Relaxed structures from a DFT study of a Si dangling bond (backed by one Ge, one O and one Si) near the interface of HfO2/SiO2 on Si0.5Ge0.5(001) strained to Si

They can include metastable forms and reference structures, such as a clean host or a free molecule. Learned potentials proposed many of the starting structures, and made any amorphous part.

A reaction's end (Ge40H5Hf33O130Si82, charge +1), relaxed in r2SCAN:
290
Lattice="10.8885 0 0 0 10.8885 0 1.0953 -0.3708 38.3968" pbc="T T T"
O 2.848 2.755 0.016
O 8.307 8.13 0.056
Si 9.451 9.284 0.128
Si 4.043 3.862 0.153
Si 4.085 9.475 0.211
Si 1.59 1.751 0.266
Si 1.913 7.001 0.254
Si 7.22 6.959 0.339
Si 7.487 1.813 0.411
Si 9.123 3.619 0.423
Si 0.202 8.139 1.437
Si 2.815 0.08 1.474
Si 5.652 2.752 1.534
Ge 5.59 8.197 1.525
Si 8.474 0.052 1.563
Si 3.056 5.5 1.581
Ge 0.069 2.799 1.677
Si 8.313 5.407 1.675
Si 4.261 1.371 2.891
Si 9.767 6.784 2.929
Ge 1.553 9.513 2.896
Ge 7.005 9.611 2.927
Ge 1.547 4.206 2.969
Ge 9.749 1.318 3.108
Ge 6.934 4.087 3.062
Ge 4.316 6.844 3.057
Si 5.581 0.026 4.342
Si 2.917 2.742 4.285
Si 8.38 8.171 4.277
Si 8.358 2.733 4.42
Si 0.173 5.495 4.41
Si 2.922 8.225 4.377
Ge 5.645 5.476 4.503
Ge 0.255 10.843 4.453
Ge 1.619 1.415 5.799
Ge 6.977 1.359 5.761
Ge 4.187 4.082 5.793
Si 9.722 4.099 5.789
Ge 1.566 6.846 5.77
Ge 7.073 6.88 5.822
Ge 9.67 9.499 5.782
Si 4.276 9.559 5.782
Si 2.954 0.027 7.194
Si 8.354 0.024 7.169
Ge 5.615 2.737 7.186
Si 11.06 2.735 7.184
Si 2.903 5.497 7.194
Si 8.398 5.453 7.197
Si 5.621 8.2 7.191
Ge 11.067 8.166 7.217
Ge 4.268 1.385 8.638
Si 9.698 1.367 8.564
Ge 1.556 4.113 8.572
Ge 6.999 4.118 8.599
Si 4.277 6.817 8.579
Ge 7.025 9.545 8.585
Ge 1.566 9.568 8.601
Ge 9.698 6.807 8.653
Ge 5.681 0.029 10.037
Si 11.005 -0.008 9.965
Si 8.346 2.704 9.967
Si 2.947 2.815 9.996
Si 5.599 5.459 9.993
Si 2.948 8.179 9.969
Si 8.359 8.203 10.035
Ge 11.084 5.441 10.059
Ge 1.548 1.378 11.238
Si 4.302 4.124 11.448
Ge 9.626 4.072 11.409
Ge 6.974 6.813 11.392
Ge 1.595 6.862 11.423
Ge 4.302 9.52 11.408
Si 9.688 9.549 11.444
Ge 7.04 1.398 11.497
Si 2.927 0.092 12.643
Ge 11.048 2.646 12.708
Si 2.977 5.519 12.82
Si 8.305 5.472 12.819
Si 11.06 8.195 12.801
Si 8.34 -0.043 12.914
Si 5.627 2.754 12.876
Ge 5.67 8.177 12.91
Ge 1.554 4.082 14.015
Ge 1.62 9.615 14.036
Si 4.246 1.319 14.152
Si 9.697 6.827 14.164
Ge 9.746 1.293 14.258
Ge 6.969 4.127 14.315
Ge 4.208 6.882 14.379
Ge 7.034 9.53 14.476
Si 2.642 2.517 15.37
Si 10.902 5.228 15.352
Si 0.547 0.195 15.516
Si 8.705 2.983 15.498
Si 3.267 8.796 15.53
Si 5.056 10.446 15.516
Si 5.844 5.774 15.655
Si 8.263 7.838 15.769
O 1.569 1.405 15.914
O 9.819 4.114 15.95
O 7.055 6.786 16.07
H 0.765 5.878 16.447
O 3.1 3.307 16.716
O 8.171 2.216 16.834
H 5.297 0.042 16.906
O 11.211 10.275 16.925
O 2.498 8.684 17.002
O 5.134 5.421 17.073
O 8.951 8.064 17.251
Si 1.298 9.37 17.878
O 6.496 3.56 18.249
Si 7.878 2.723 18.343
Si 2.616 3.368 18.263
O 10.057 5.901 18.323
O 1.092 3.969 18.371
Si 5.327 4.652 18.471
Si 9.813 7.491 18.515
O 11.247 8.238 18.549
O 9.256 3.461 18.821
O 2.698 1.883 18.873
O 3.839 4.199 18.961
Si 10.534 4.482 18.966
O 1.983 10.249 19.049
O 7.477 1.499 19.293
O 5.948 5.583 19.642
Si 2.094 0.764 19.854
O 9.029 7.74 19.946
O 0.596 1.294 20.223
O 6.695 10.074 20.312
O 10.767 4.723 20.539
Si 7.561 0.548 20.583
O 9.158 0.26 20.768
Si 6.412 5.186 21.145
O 2.966 0.598 21.2
Si 10.418 1.038 21.384
O 7.862 4.534 21.404
Si 9.228 7.991 21.543
Hf 6.03 8.8 21.639
O 5.318 4.147 21.781
O 6.409 6.658 21.852
O 10.4 8.951 21.906
O 7.107 1.214 21.976
O 3.291 5.758 21.999
Hf 9.752 4.468 22.147
O 10.057 2.419 22.234
O 4.18 8.234 22.227
O 9.353 6.581 22.401
O 7.889 8.57 22.376
O 2.876 3.147 22.506
Si 3.921 4.364 22.53
O 1.581 7.694 22.484
O 11.073 0.281 22.664
Si 3.046 7.183 22.704
O 5.429 10.275 22.907
Hf 3.173 1.037 23.112
Hf 0.723 9.233 23.447
O 11.321 4.815 23.474
O 2.614 9.96 23.617
Hf 7.613 6.635 23.659
Hf 6.608 0.85 23.862
O 4.928 1.954 23.916
O 1.618 1.813 24.068
O 3.872 4.598 24.189
O 6.5 5.008 24.161
Hf 10.463 1.541 24.281
O 8.436 1.982 24.341
O 8.889 4.865 24.279
O 3.375 7.204 24.381
O 5.912 7.613 24.378
Hf 1.874 3.829 24.501
Hf 4.47 9.191 24.453
O 11.489 7.831 24.99
Hf 10.459 6.032 25.059
O 8.758 7.451 25.119
O 10.666 10.605 25.066
O 6.25 10.147 25.224
Hf 7.535 3.607 25.344
Hf 5.07 5.925 25.318
O 3.745 0.334 25.399
O 11.025 3.072 25.589
O 1.406 5.48 25.796
O 6.608 1.671 25.879
Hf 4.569 2.199 26.046
O 2.743 3.012 26.234
O 5.617 4.012 26.276
Hf 2.182 7.319 26.333
O 3.744 8.77 26.359
O 6.723 6.278 26.667
O 3.786 6.024 26.842
O 9.816 5.993 26.938
O 8.636 9.764 26.856
Hf 6.856 -0.244 27.082
Hf 8.329 7.582 27.112
Hf 10.556 10.42 27.114
O 1.488 0.774 27.195
O 8.022 3.757 27.242
O 1.312 9.12 27.203
Hf 3.057 10.472 27.234
O 9.955 1.45 27.37
Hf 0.966 2.715 27.477
O 4.718 0.898 27.693
O 6.522 8.825 27.904
Hf 6.535 4.916 28.226
O 1.957 6.894 28.396
O 10.004 7.939 28.355
O 7.289 1.127 28.53
O 10.419 3.909 28.534
Hf 8.901 2.494 28.703
O 2.263 3.795 28.654
O 4.923 3.675 28.809
Hf 3.403 5.477 28.814
O 8.055 6.162 28.883
Hf 9.988 5.854 29.074
O 5.241 6.399 29.186
O 2.823 9.688 29.203
O 10.654 10.328 29.211
Hf 0.867 8.508 29.303
Hf 5.618 1.876 29.53
O 0.959 1.863 29.693
O 7.322 3.464 29.736
Hf 5.78 8.335 29.722
O 5.418 10.47 30.013
O 3.75 1.495 30.238
Hf 2.389 2.97 30.519
O 11.097 6.942 30.454
O 9.307 1.88 30.604
O 2.92 5.147 30.716
O 7.393 8.19 30.704
Hf 10.925 0.489 30.91
Hf 3.613 10.355 30.864
O 9.564 4.665 31.067
O 0.979 9.354 31.22
O 4.441 8.464 31.286
O 5.88 2.494 31.571
Hf 7.955 3.242 31.715
O 1.979 0.834 31.945
O 1.089 3.687 31.98
Si 10.607 4.501 32.278
Si 7.728 8.405 32.267
O 3.537 3.391 32.389
O 7.093 4.928 32.401
O 9.191 7.848 32.536
Hf 11.178 7.872 32.458
O 9.903 0.075 32.6
O 7.475 9.953 32.636
O 2.424 7.23 32.686
Si 4.859 2.601 32.839
Hf 2.54 5.185 32.764
O 11.27 5.814 32.941
O 7.839 1.709 32.959
O 6.527 7.591 33.103
O 3.249 9.832 33.094
Si 8.43 0.243 33.24
O 4.282 1.127 33.233
Si 2.775 0.474 33.337
O 4.747 5.954 33.297
Hf 4.102 7.96 33.299
O 9.791 3.584 33.381
Si 6.401 5.934 33.421
O 5.461 3.328 34.173
O 11.214 8.728 34.258
O 1.938 0.782 34.647
O 2.47 5.176 34.743
O 7.204 5.829 34.838
O 8.281 0.063 34.867
Si 10.004 3.435 35.038
O 3.515 7.59 35.329
O 11.529 2.891 35.395
O 8.806 2.515 35.58
O 9.673 4.919 35.576
O 9.272 7.47 35.573
O 3.504 2.549 35.661
Si 5.132 2.804 35.695
Si 10.768 8.142 35.679
O 6.21 1.571 35.839
Si 1.974 1.965 35.76
Si 8.515 6.051 35.781
Si 2.435 6.404 35.765
Si 7.825 1.245 35.866
O 11.837 6.974 36.038
O 5.462 3.806 36.947
H 3.962 7.914 36.906
O 10.841 9.213 36.933
O 1.883 1.261 37.219
O 2.825 5.833 37.252
O 7.908 5.958 37.288
H 5.77 9.629 37.349
O 8.153 0.775 37.37
H 10.704 3.674 37.494
O 4.031 7.94 37.931

A reaction's end (Ge40H5Hf33O130Si82, charge +1), relaxed in r2SCAN:
290
Lattice="10.8885 0 0 0 10.8885 0 1.0953 -0.3708 38.3968" pbc="T T T"
O 2.841 2.734 0.017
O 8.28 8.136 0.073
Si 9.449 9.268 0.13
Si 1.543 1.788 0.246
Si 4.035 3.847 0.153
Si 1.933 7.003 0.246
Si 7.224 6.939 0.326
Si 7.478 1.798 0.414
Si 9.102 3.618 0.427
Si 3.887 9.315 0.691
Si 0.179 8.087 1.433
Si 5.646 2.743 1.539
Si 8.479 0.042 1.563
Si 2.756 0.194 1.563
Si 3.017 5.459 1.579
Ge 5.661 8.157 1.633
Ge 0.048 2.813 1.69
Si 8.303 5.4 1.687
Si 4.275 1.397 2.948
Ge 1.532 9.46 2.905
Ge 1.549 4.182 3.001
Si 9.755 6.776 2.953
Ge 7.044 9.622 2.982
Ge 9.757 1.3 3.112
Ge 6.936 4.065 3.072
Ge 4.286 6.768 3.089
Si 2.917 2.744 4.335
Si 8.394 8.16 4.319
Si 5.588 0.019 4.376
Si 8.367 2.715 4.431
Si 0.168 5.481 4.425
Si 2.926 8.2 4.396
Ge 5.655 5.443 4.534
Ge 0.265 10.839 4.475
Ge 1.625 1.402 5.83
Ge 6.986 1.354 5.785
Ge 4.19 4.072 5.839
Si 9.723 4.084 5.806
Ge 1.562 6.829 5.791
Ge 7.071 6.868 5.845
Si 4.277 9.543 5.8
Ge 9.687 9.485 5.812
Si 2.958 0.01 7.218
Si 8.364 0.018 7.191
Ge 5.622 2.724 7.218
Si 11.06 2.725 7.205
Si 8.4 5.44 7.214
Si 2.905 5.494 7.223
Si 5.621 8.188 7.212
Ge 11.077 8.153 7.246
Si 9.704 1.357 8.588
Ge 1.56 4.102 8.593
Ge 7.005 4.109 8.623
Si 4.279 6.81 8.605
Ge 7.032 9.533 8.6
Ge 1.573 9.555 8.627
Ge 4.273 1.368 8.661
Ge 9.7 6.791 8.671
Si 11.01 -0.018 9.986
Si 8.35 2.695 9.989
Si 2.952 2.803 10.014
Si 5.604 5.45 10.014
Si 2.954 8.17 9.995
Ge 5.69 0.017 10.055
Ge 11.088 5.429 10.079
Si 8.364 8.191 10.052
Ge 1.554 1.369 11.256
Ge 9.631 4.061 11.428
Ge 6.979 6.805 11.41
Ge 1.599 6.851 11.441
Ge 4.309 9.51 11.427
Ge 7.045 1.388 11.516
Si 4.306 4.114 11.465
Si 9.692 9.539 11.461
Si 2.935 0.085 12.659
Ge 11.053 2.636 12.725
Si 2.982 5.509 12.835
Si 8.31 5.463 12.835
Si 11.065 8.186 12.817
Si 8.344 -0.053 12.929
Si 5.631 2.744 12.893
Ge 5.676 8.169 12.927
Ge 1.558 4.074 14.028
Ge 1.626 9.607 14.048
Si 4.252 1.311 14.17
Si 9.702 6.818 14.177
Ge 9.751 1.282 14.271
Ge 6.973 4.119 14.329
Ge 4.212 6.876 14.389
Ge 7.038 9.522 14.492
Si 2.646 2.51 15.384
Si 10.908 5.221 15.365
Si 0.551 0.186 15.528
Si 8.709 2.974 15.509
Si 3.271 8.787 15.544
Si 5.06 10.438 15.533
Si 5.844 5.768 15.667
Si 8.267 7.83 15.779
O 1.572 1.398 15.921
O 9.825 4.104 15.954
O 7.059 6.777 16.077
H 0.776 5.871 16.456
O 3.102 3.306 16.722
O 8.174 2.205 16.839
H 5.303 0.032 16.922
O 11.215 10.264 16.933
O 2.501 8.675 17.012
O 5.122 5.423 17.077
O 8.958 8.063 17.253
Si 1.301 9.362 17.891
O 6.498 3.567 18.229
Si 7.875 2.724 18.347
Si 2.616 3.364 18.271
O 10.056 5.895 18.314
O 1.092 3.965 18.372
Si 5.326 4.651 18.475
Si 9.814 7.484 18.521
O 11.251 8.227 18.554
O 9.256 3.458 18.82
O 2.701 1.876 18.87
O 3.84 4.195 18.967
Si 10.534 4.479 18.971
O 1.986 10.245 19.054
O 7.459 1.504 19.292
O 5.952 5.584 19.638
Si 2.097 0.762 19.86
O 9.023 7.735 19.941
O 0.599 1.295 20.218
O 6.696 10.072 20.303
O 10.767 4.729 20.538
Si 7.56 0.546 20.578
O 9.16 0.268 20.744
Si 6.415 5.191 21.144
O 2.97 0.597 21.202
Si 10.415 1.042 21.376
O 7.863 4.534 21.393
Si 9.226 7.995 21.538
Hf 6.028 8.806 21.639
O 5.318 4.152 21.773
O 6.414 6.665 21.843
O 10.403 8.954 21.884
O 7.112 1.21 21.972
O 3.29 5.76 21.987
Hf 9.749 4.472 22.149
O 10.054 2.424 22.222
O 4.177 8.236 22.206
O 9.351 6.585 22.394
O 7.891 8.579 22.372
O 2.877 3.149 22.497
Si 3.92 4.367 22.522
O 1.579 7.696 22.469
O 11.063 0.283 22.656
Si 3.043 7.187 22.691
O 5.421 10.284 22.898
Hf 3.176 1.041 23.118
Hf 0.719 9.235 23.435
O 11.321 4.822 23.465
O 2.608 9.96 23.607
Hf 7.614 6.646 23.657
Hf 6.606 0.856 23.859
O 4.932 1.967 23.906
O 1.613 1.817 24.057
O 6.5 5.017 24.144
O 3.869 4.604 24.179
Hf 10.459 1.545 24.276
O 8.434 1.991 24.329
O 8.889 4.872 24.269
O 3.375 7.21 24.367
O 5.91 7.624 24.362
Hf 4.465 9.197 24.443
Hf 1.871 3.833 24.494
O 11.49 7.832 24.976
Hf 10.459 6.036 25.055
O 8.761 7.46 25.11
O 10.658 10.606 25.05
O 6.245 10.154 25.213
Hf 7.532 3.614 25.333
Hf 5.068 5.932 25.305
O 3.74 0.346 25.373
O 11.022 3.082 25.577
O 1.407 5.485 25.789
O 6.608 1.678 25.87
Hf 4.569 2.211 26.039
O 2.741 3.016 26.222
O 5.616 4.02 26.256
Hf 2.182 7.324 26.325
O 3.74 8.78 26.345
O 6.726 6.28 26.648
O 3.788 6.033 26.831
O 8.629 9.772 26.844
O 9.815 5.998 26.93
Hf 6.847 -0.24 27.075
Hf 8.325 7.591 27.103
Hf 10.548 10.427 27.1
O 1.479 0.782 27.169
O 8.02 3.763 27.229
O 1.304 9.125 27.184
Hf 3.046 10.483 27.214
O 9.947 1.459 27.349
Hf 0.963 2.723 27.472
O 4.711 0.901 27.672
O 6.517 8.822 27.876
Hf 6.533 4.923 28.212
O 9.999 7.946 28.343
O 1.963 6.905 28.387
O 7.288 1.136 28.513
O 10.413 3.918 28.525
O 2.262 3.799 28.641
Hf 8.898 2.501 28.688
O 4.925 3.676 28.78
Hf 3.403 5.479 28.807
O 8.05 6.172 28.873
Hf 9.983 5.861 29.068
O 5.248 6.399 29.173
O 2.803 9.711 29.176
O 10.644 10.338 29.189
Hf 0.86 8.517 29.288
Hf 5.617 1.882 29.516
O 0.946 1.874 29.664
O 7.318 3.469 29.725
Hf 5.795 8.338 29.705
O 5.426 10.487 29.975
O 3.749 1.509 30.222
O 11.098 6.947 30.44
Hf 2.379 2.975 30.516
O 9.297 1.881 30.592
O 2.929 5.126 30.701
O 7.427 8.231 30.666
Hf 3.62 10.364 30.828
Hf 10.918 0.498 30.891
O 9.556 4.671 31.062
O 4.446 8.484 31.23
O 0.958 9.374 31.197
O 5.877 2.491 31.563
Hf 7.953 3.237 31.703
O 1.955 0.885 31.918
O 1.082 3.703 31.97
Si 7.75 8.407 32.237
Si 10.603 4.515 32.272
O 3.53 3.393 32.389
O 7.092 4.91 32.403
Hf 11.204 7.879 32.446
O 9.211 7.856 32.519
O 9.907 0.085 32.595
O 2.425 7.23 32.592
O 7.481 9.947 32.643
Si 4.852 2.6 32.828
Hf 2.542 5.203 32.763
O 11.259 5.824 32.943
O 7.837 1.708 32.96
O 6.546 7.576 33.041
O 3.196 9.845 33
Si 8.436 0.244 33.233
O 4.271 1.124 33.219
Si 2.754 0.484 33.295
O 4.746 5.962 33.272
Hf 4.096 7.982 33.282
O 9.787 3.59 33.375
Si 6.396 5.939 33.396
O 5.456 3.317 34.17
O 11.225 8.709 34.263
H 5.683 9.609 34.533
O 1.935 0.784 34.623
O 2.452 5.191 34.739
O 7.195 5.848 34.825
O 8.283 0.061 34.864
Si 9.996 3.439 35.026
H 5.189 9.366 35.045
O 3.424 7.623 35.149
O 11.52 2.892 35.391
O 8.807 2.513 35.583
O 9.656 4.915 35.581
O 9.273 7.468 35.585
Si 1.965 1.965 35.734
O 3.5 2.54 35.668
Si 5.128 2.794 35.687
Si 2.455 6.45 35.742
Si 10.779 8.127 35.684
O 6.209 1.562 35.838
Si 8.503 6.055 35.767
Si 7.826 1.244 35.86
O 11.838 6.967 36.081
O 10.83 9.207 36.942
O 5.462 3.784 36.954
O 1.859 1.266 37.205
O 2.911 5.888 37.214
O 7.893 5.957 37.283
O 8.148 0.772 37.37
H 10.704 3.667 37.505
O 4.002 7.947 38.297

A reaction's end (Ge40H5Hf33O130Si82, charge +1), relaxed in HSE06:
290
Lattice="10.8885 0 0 0 10.8885 0 1.0953 -0.3708 38.3968" pbc="T T T"
O 2.858 2.726 0.015
O 8.312 8.106 0.082
Si 4.015 3.863 0.173
Si 1.971 7.048 0.236
Si 9.462 9.245 0.158
Si 4.036 9.422 0.242
Si 1.612 1.714 0.282
Si 7.206 6.952 0.359
Si 7.534 1.835 0.54
Si 9.154 3.624 0.468
Si 0.211 8.092 1.444
Si 2.836 0.071 1.507
Si 5.618 2.731 1.534
Ge 5.596 8.205 1.544
Si 8.481 0.007 1.617
Si 3.012 5.482 1.585
Ge 0.094 2.771 1.695
Si 8.306 5.404 1.694
Si 4.252 1.353 2.921
Si 9.766 6.779 2.943
Ge 1.543 9.497 2.895
Ge 1.555 4.187 2.995
Ge 4.315 6.817 3.04
Ge 6.998 9.573 2.969
Ge 9.767 1.304 3.133
Ge 6.937 4.054 3.06
Si 2.921 2.729 4.31
Si 8.388 8.149 4.304
Si 5.579 0.009 4.362
Si 8.361 2.713 4.431
Si 0.167 5.478 4.418
Si 2.923 8.204 4.365
Ge 5.633 5.451 4.497
Ge 0.265 10.81 4.47
Ge 6.978 1.34 5.772
Ge 1.619 1.395 5.811
Ge 4.188 4.069 5.811
Si 9.721 4.084 5.797
Ge 1.569 6.832 5.768
Ge 7.067 6.85 5.825
Si 4.267 9.534 5.784
Ge 9.671 9.482 5.803
Si 2.955 0.005 7.2
Si 8.354 0.009 7.18
Ge 5.617 2.721 7.195
Si 11.058 2.719 7.188
Si 8.397 5.434 7.203
Si 2.901 5.488 7.2
Ge 11.074 8.147 7.224
Si 5.615 8.179 7.189
Ge 4.268 1.367 8.642
Si 9.698 1.353 8.568
Ge 1.555 4.099 8.573
Ge 6.999 4.101 8.607
Si 4.275 6.804 8.583
Ge 7.021 9.526 8.584
Ge 1.568 9.55 8.608
Ge 9.699 6.79 8.656
Ge 5.682 0.011 10.038
Si 11.003 -0.023 9.964
Si 8.347 2.687 9.971
Si 2.947 2.802 9.994
Si 5.596 5.446 9.992
Si 2.951 8.166 9.974
Si 8.359 8.19 10.033
Ge 11.086 5.425 10.062
Ge 1.547 1.364 11.233
Si 4.3 4.112 11.444
Ge 9.625 4.058 11.41
Ge 1.596 6.849 11.424
Ge 6.971 6.802 11.386
Ge 4.303 9.507 11.411
Si 9.687 9.536 11.44
Ge 7.04 1.382 11.498
Si 2.929 0.083 12.639
Ge 11.046 2.629 12.704
Si 2.983 5.509 12.816
Si 8.303 5.464 12.81
Si 11.056 8.184 12.795
Si 8.341 -0.061 12.91
Si 5.622 2.741 12.869
Ge 5.672 8.164 12.909
Ge 1.554 4.072 14.003
Ge 1.62 9.604 14.027
Si 4.245 1.309 14.147
Si 9.692 6.818 14.153
Ge 9.744 1.278 14.254
Ge 6.965 4.12 14.299
Ge 4.211 6.874 14.377
Ge 7.035 9.514 14.471
Si 10.895 5.217 15.332
Si 2.64 2.507 15.362
Si 0.551 0.186 15.507
Si 8.698 2.977 15.481
Si 3.271 8.79 15.519
Si 5.058 10.436 15.501
Si 5.851 5.767 15.65
Si 8.264 7.827 15.764
O 1.568 1.397 15.896
O 9.811 4.106 15.921
O 7.061 6.774 16.065
H 0.751 5.862 16.433
O 3.088 3.299 16.707
O 8.158 2.222 16.82
H 5.3 0.027 16.891
O 11.223 10.271 16.917
O 2.509 8.686 16.994
O 5.145 5.405 17.065
O 8.957 8.059 17.24
Si 1.31 9.37 17.867
Si 7.878 2.724 18.33
Si 2.608 3.369 18.252
O 6.49 3.548 18.259
O 10.068 5.908 18.319
O 1.091 3.977 18.368
Si 5.325 4.642 18.465
Si 9.823 7.496 18.505
O 11.256 8.24 18.533
O 9.251 3.473 18.796
O 2.682 1.888 18.866
O 3.835 4.195 18.945
Si 10.532 4.486 18.956
O 1.99 10.25 19.038
O 7.497 1.494 19.277
O 5.94 5.575 19.637
Si 2.087 0.764 19.842
O 9.047 7.75 19.936
O 0.586 1.276 20.212
O 6.691 10.079 20.294
O 10.748 4.712 20.53
Si 7.558 0.548 20.569
O 9.15 0.257 20.772
Si 6.397 5.189 21.141
O 2.957 0.612 21.187
Si 10.412 1.035 21.376
O 7.842 4.541 21.413
Si 9.224 7.989 21.534
Hf 6.022 8.801 21.614
O 5.3 4.159 21.779
O 6.389 6.661 21.841
O 10.383 8.947 21.931
O 7.095 1.216 21.956
O 3.278 5.772 22.004
Hf 9.737 4.471 22.139
O 10.053 2.417 22.222
O 4.18 8.243 22.227
O 9.341 6.577 22.385
O 7.876 8.557 22.351
O 2.864 3.167 22.509
Si 3.908 4.38 22.531
O 1.584 7.715 22.478
O 11.069 0.286 22.656
Si 3.042 7.199 22.704
O 5.449 10.262 22.899
Hf 3.151 1.052 23.099
Hf 0.723 9.246 23.447
O 11.295 4.816 23.473
Hf 7.6 6.639 23.645
O 2.619 9.975 23.608
Hf 6.6 0.861 23.842
O 4.909 1.945 23.896
O 1.602 1.833 24.052
O 3.863 4.609 24.186
O 6.491 5.017 24.164
Hf 10.455 1.558 24.265
O 8.425 1.998 24.33
O 8.875 4.877 24.271
O 3.37 7.219 24.378
O 5.905 7.614 24.381
Hf 4.471 9.2 24.444
Hf 1.861 3.843 24.5
Hf 10.446 6.046 25.047
O 11.483 7.843 24.984
O 8.748 7.451 25.105
O 10.66 10.628 25.057
O 6.239 10.168 25.218
Hf 7.524 3.62 25.345
Hf 5.063 5.93 25.322
O 3.73 0.348 25.399
O 11.02 3.077 25.585
O 1.393 5.497 25.782
O 6.592 1.69 25.852
Hf 4.556 2.205 26.025
O 2.73 3.021 26.221
O 5.608 4.021 26.275
Hf 2.176 7.329 26.33
O 3.729 8.787 26.348
O 6.718 6.282 26.666
O 3.773 6.038 26.842
O 8.633 9.778 26.842
O 9.804 6.006 26.927
Hf 6.853 -0.23 27.07
Hf 8.321 7.592 27.098
Hf 10.552 10.44 27.103
O 1.478 0.786 27.192
O 8.005 3.759 27.249
O 1.303 9.133 27.197
Hf 3.045 10.485 27.227
O 9.952 1.467 27.378
Hf 0.957 2.725 27.475
O 4.708 0.922 27.679
O 6.528 8.839 27.887
Hf 6.529 4.929 28.225
O 9.999 7.943 28.34
O 1.951 6.905 28.393
O 7.281 1.149 28.51
O 10.406 3.922 28.535
Hf 8.893 2.507 28.706
O 2.26 3.794 28.652
O 4.927 3.695 28.815
Hf 3.396 5.48 28.816
O 8.049 6.177 28.877
Hf 9.981 5.872 29.054
O 5.234 6.412 29.177
O 2.796 9.719 29.196
O 10.647 10.336 29.193
Hf 0.855 8.519 29.293
Hf 5.613 1.887 29.52
O 0.942 1.882 29.7
O 7.315 3.467 29.748
Hf 5.789 8.346 29.707
O 5.42 10.491 29.975
O 3.755 1.517 30.242
O 11.075 6.953 30.443
Hf 2.385 2.983 30.529
O 9.273 1.865 30.609
O 2.915 5.117 30.71
O 7.4 8.229 30.699
Hf 3.624 10.37 30.842
Hf 10.921 0.492 30.892
O 9.556 4.633 31.103
O 4.442 8.492 31.23
O 0.937 9.367 31.207
O 5.892 2.473 31.59
Hf 7.948 3.239 31.719
O 1.971 0.853 31.936
O 1.099 3.695 32.001
Si 10.614 4.496 32.299
Si 7.736 8.413 32.26
O 3.551 3.402 32.404
O 7.095 4.914 32.428
O 9.195 7.864 32.53
Hf 11.185 7.872 32.452
O 9.916 0.091 32.599
O 2.423 7.223 32.587
O 7.485 9.96 32.654
Si 4.859 2.595 32.847
Hf 2.543 5.198 32.782
O 11.261 5.822 32.937
O 7.855 1.722 33.03
O 3.241 9.847 33.032
O 6.539 7.593 33.085
Si 8.451 0.246 33.222
O 4.274 1.128 33.239
Si 2.767 0.477 33.319
O 4.761 5.957 33.295
Hf 4.083 7.963 33.279
O 9.833 3.583 33.43
Si 6.408 5.946 33.425
O 5.476 3.286 34.198
O 11.197 8.724 34.264
O 1.945 0.787 34.64
O 2.42 5.248 34.748
O 7.223 5.843 34.838
O 8.324 0.062 34.871
Si 10.057 3.465 35.072
O 3.443 7.644 35.146
O 11.557 2.886 35.445
O 8.858 2.531 35.635
O 9.685 4.93 35.616
O 9.277 7.472 35.59
O 3.523 2.525 35.683
Si 5.133 2.814 35.724
Si 10.763 8.164 35.697
Si 7.846 1.299 35.765
Si 1.995 1.939 35.781
Si 8.516 6.06 35.8
Si 2.462 6.495 35.769
O 6.27 1.605 35.922
O 11.865 7.066 36.122
O 10.723 9.269 36.948
O 5.457 3.808 36.971
H 8.897 -0.092 37.18
O 1.907 1.221 37.23
O 2.889 5.893 37.221
O 8.309 0.674 37.314
O 7.906 5.96 37.3
H 5.744 9.606 37.399
H 10.668 3.607 37.501
O 4.01 7.942 38.216
